Relaxed structures from a DFT study of the reaction Cl* + H* → HCl(g) (recombinative desorption) with one atom from each of two neighbouring top atoms that aren't dimerised (GeH-Cl and GeH-H) on otherwise H-covered Ge(001)-2×1

They can include metastable forms and reference structures, such as a clean host or a free molecule. Learned potentials proposed many of the starting structures, and made any amorphous part.

A slab (ClGe112H49), relaxed in r2SCAN+rVV10 with the first 64 atoms held:
162
Lattice="16.001 0 0 0 16.001 0 0 0 25" pbc="T T F"
H 2 0.829 6
H 6 0.829 6
H 10.001 0.829 6
H 14.001 0.829 6
H 2 3.171 6
H 6 3.171 6
H 10.001 3.171 6
H 14.001 3.171 6
H 2 4.829 6
H 6 4.829 6
H 10.001 4.829 6
H 14.001 4.829 6
H 2 7.171 6
H 6 7.171 6
H 10.001 7.171 6
H 14.001 7.171 6
H 2 8.83 6
H 6 8.83 6
H 10.001 8.83 6
H 14.001 8.83 6
H 2 11.172 6
H 6 11.172 6
H 10.001 11.172 6
H 14.001 11.172 6
H 2 12.83 6
H 6 12.83 6
H 10.001 12.83 6
H 14.001 12.83 6
H 2 15.172 6
H 6 15.172 6
H 10.001 15.172 6
H 14.001 15.172 6
Ge 2 2 7
Ge 6 2 7
Ge 10.001 2 7
Ge 14.001 2 7
Ge 2 6 7
Ge 6 6 7
Ge 10.001 6 7
Ge 14.001 6 7
Ge 2 10.001 7
Ge 6 10.001 7
Ge 10.001 10.001 7
Ge 14.001 10.001 7
Ge 2 14.001 7
Ge 6 14.001 7
Ge 10.001 14.001 7
Ge 14.001 14.001 7
Ge 0 2 8.414
Ge 4 2 8.414
Ge 8.001 2 8.414
Ge 12.001 2 8.414
Ge 0 6 8.414
Ge 4 6 8.414
Ge 8.001 6 8.414
Ge 12.001 6 8.414
Ge 0 10.001 8.414
Ge 4 10.001 8.414
Ge 8.001 10.001 8.414
Ge 12.001 10.001 8.414
Ge 0 14.001 8.414
Ge 4 14.001 8.414
Ge 8.001 14.001 8.414
Ge 12.001 14.001 8.414
Ge 4.034 0 9.824
Ge 7.968 0 9.823
Ge 12.033 0 9.823
Ge 15.969 0 9.823
Ge 4.023 3.995 9.812
Ge 7.983 4.005 9.832
Ge 12.018 4.004 9.832
Ge 15.975 3.995 9.812
Ge 4.029 8 9.822
Ge 7.961 8.001 9.823
Ge 12.037 8 9.824
Ge 15.97 8.001 9.82
Ge 4.023 12.006 9.812
Ge 7.983 11.996 9.832
Ge 12.019 11.996 9.832
Ge 15.976 12.006 9.812
Ge 2.001 0 11.148
Ge 10.001 0 11.149
Ge 1.999 3.998 11.146
Ge 1.998 8 11.148
Ge 9.998 8.001 11.144
Ge 1.999 12.003 11.146
Ge 10 4.039 11.202
Ge 10.001 11.962 11.202
Ge 6.002 0 11.326
Ge 14.001 0 11.322
Ge 5.99 3.98 11.292
Ge 14.01 3.983 11.294
Ge 5.995 8.001 11.323
Ge 14.006 8 11.321
Ge 5.99 12.022 11.292
Ge 14.01 12.017 11.294
Ge 2 1.999 12.511
Ge 10.003 2.003 12.517
Ge 1.997 5.998 12.507
Ge 1.998 10.003 12.507
Ge 2.001 14.001 12.511
Ge 10.002 13.998 12.517
Ge 10.008 6.067 12.586
Ge 10.007 9.934 12.586
Ge 5.981 5.964 12.745
Ge 14.015 5.967 12.744
Ge 5.981 10.038 12.745
Ge 14.015 10.033 12.744
Ge 6.001 2.002 12.785
Ge 14.002 2 12.78
Ge 6 13.999 12.785
Ge 14.002 14 12.78
Ge 0.119 2.001 14.07
Ge 3.881 2.001 14.072
Ge 8.122 2.002 14.077
Ge 11.885 2.001 14.075
Ge 0.112 5.995 14.059
Ge 3.88 5.996 14.061
Ge 8.069 5.96 14.077
Ge 11.944 5.998 14.078
Ge 0.112 10.006 14.058
Ge 3.88 10.005 14.062
Ge 8.069 10.042 14.077
Ge 11.944 10.003 14.078
Ge 0.118 14 14.07
Ge 3.881 13.999 14.073
Ge 8.122 14.001 14.077
Ge 11.884 13.999 14.075
Ge 0.752 0 15.33
Ge 3.247 0 15.332
Ge 8.756 0.001 15.339
Ge 11.251 0 15.338
Ge 0.75 4.002 15.329
Ge 3.245 4.002 15.33
Ge 11.262 4.006 15.338
Ge 0.743 8 15.311
Ge 3.238 8 15.314
Ge 0.75 11.998 15.328
Ge 3.244 11.998 15.331
Ge 11.261 11.995 15.339
Ge 8.763 3.992 15.358
Ge 7.67 8.001 15.36
Ge 12.13 8 15.447
Ge 8.762 12.01 15.357
H 6.16 8.002 15.676
H 13.547 7.999 16.043
H 11.13 8 16.598
H 0.215 -0.001 16.772
H 3.782 0.001 16.774
H 8.219 0 16.781
H 11.788 0 16.779
H 0.211 4.004 16.77
H 3.784 4.007 16.771
H 8.226 3.993 16.797
H 11.792 3.999 16.782
H 0.211 8 16.754
H 3.763 8 16.759
H 0.209 11.995 16.768
H 3.781 11.996 16.772
H 8.225 12.008 16.796
H 11.792 12.002 16.782
Cl 8.537 8 17.366

A slab (Ge112H48), relaxed in r2SCAN+rVV10 with the first 64 atoms held:
160
Lattice="16.001 0 0 0 16.001 0 0 0 25" pbc="T T F"
H 2 0.829 6
H 6 0.829 6
H 10.001 0.829 6
H 14.001 0.829 6
H 2 3.171 6
H 6 3.171 6
H 10.001 3.171 6
H 14.001 3.171 6
H 2 4.829 6
H 6 4.829 6
H 10.001 4.829 6
H 14.001 4.829 6
H 2 7.171 6
H 6 7.171 6
H 10.001 7.171 6
H 14.001 7.171 6
H 2 8.83 6
H 6 8.83 6
H 10.001 8.83 6
H 14.001 8.83 6
H 2 11.172 6
H 6 11.172 6
H 10.001 11.172 6
H 14.001 11.172 6
H 2 12.83 6
H 6 12.83 6
H 10.001 12.83 6
H 14.001 12.83 6
H 2 15.172 6
H 6 15.172 6
H 10.001 15.172 6
H 14.001 15.172 6
Ge 2 2 7
Ge 6 2 7
Ge 10.001 2 7
Ge 14.001 2 7
Ge 2 6 7
Ge 6 6 7
Ge 10.001 6 7
Ge 14.001 6 7
Ge 2 10.001 7
Ge 6 10.001 7
Ge 10.001 10.001 7
Ge 14.001 10.001 7
Ge 2 14.001 7
Ge 6 14.001 7
Ge 10.001 14.001 7
Ge 14.001 14.001 7
Ge 0 2 8.414
Ge 4 2 8.414
Ge 8.001 2 8.414
Ge 12.001 2 8.414
Ge 0 6 8.414
Ge 4 6 8.414
Ge 8.001 6 8.414
Ge 12.001 6 8.414
Ge 0 10.001 8.414
Ge 4 10.001 8.414
Ge 8.001 10.001 8.414
Ge 12.001 10.001 8.414
Ge 0 14.001 8.414
Ge 4 14.001 8.414
Ge 8.001 14.001 8.414
Ge 12.001 14.001 8.414
Ge 4.032 0 9.822
Ge 7.969 0 9.822
Ge 12.032 0 9.822
Ge 15.97 0 9.822
Ge 4.032 4 9.822
Ge 7.969 4 9.822
Ge 12.032 4 9.822
Ge 15.969 4 9.822
Ge 4.031 8 9.822
Ge 7.969 8 9.822
Ge 12.032 8.001 9.822
Ge 15.97 8.001 9.822
Ge 4.032 12.001 9.822
Ge 7.969 12.001 9.822
Ge 12.032 12.001 9.822
Ge 15.97 12.001 9.822
Ge 2 0 11.149
Ge 10.001 0 11.149
Ge 2 4 11.149
Ge 10.001 4 11.148
Ge 2 8 11.148
Ge 10.001 8.001 11.149
Ge 2 12.001 11.149
Ge 10.001 12 11.149
Ge 6 0 11.32
Ge 14.001 0 11.32
Ge 6.001 4 11.32
Ge 14.001 4 11.32
Ge 6 8.001 11.32
Ge 14.001 8.001 11.32
Ge 6.001 12.001 11.32
Ge 14.001 12.001 11.32
Ge 2 2 12.511
Ge 10 2 12.512
Ge 2 6.001 12.512
Ge 10.001 6.001 12.511
Ge 2 10 12.511
Ge 10 10 12.512
Ge 2 14.001 12.512
Ge 10.001 14.001 12.511
Ge 6 2.001 12.782
Ge 14 2 12.782
Ge 6 6 12.782
Ge 14.001 6.001 12.781
Ge 6 10.001 12.782
Ge 14.001 10.001 12.782
Ge 6 14.001 12.782
Ge 14.001 14.001 12.782
Ge 0.117 2.001 14.07
Ge 3.882 2 14.071
Ge 8.118 2.001 14.071
Ge 11.882 2 14.07
Ge 0.118 6 14.07
Ge 3.882 6.001 14.071
Ge 8.119 6.001 14.071
Ge 11.883 6 14.07
Ge 0.118 10.001 14.07
Ge 3.882 10.001 14.07
Ge 8.118 10.001 14.071
Ge 11.882 10.001 14.071
Ge 0.118 14.001 14.071
Ge 3.882 14 14.071
Ge 8.119 14.001 14.07
Ge 11.882 14.001 14.07
Ge 0.752 0.001 15.332
Ge 3.248 0 15.332
Ge 8.753 0 15.332
Ge 11.247 0 15.331
Ge 0.751 4 15.332
Ge 3.247 4 15.331
Ge 8.754 4.001 15.332
Ge 11.249 4 15.331
Ge 0.752 8.001 15.332
Ge 3.247 8.001 15.331
Ge 8.753 8 15.332
Ge 11.249 8 15.333
Ge 0.753 12.001 15.331
Ge 3.248 12 15.332
Ge 8.753 12.001 15.331
Ge 11.247 12.001 15.331
H 0.217 0 16.774
H 3.784 0.001 16.774
H 8.217 -0.001 16.774
H 11.783 0.001 16.773
H 0.215 4 16.774
H 3.782 4.001 16.773
H 8.219 4.002 16.775
H 11.784 4 16.773
H 0.216 8 16.774
H 3.783 8.003 16.773
H 8.219 7.999 16.774
H 11.784 7.999 16.775
H 0.217 11.999 16.774
H 3.783 12 16.774
H 8.217 12.003 16.774
H 11.782 12.002 16.774
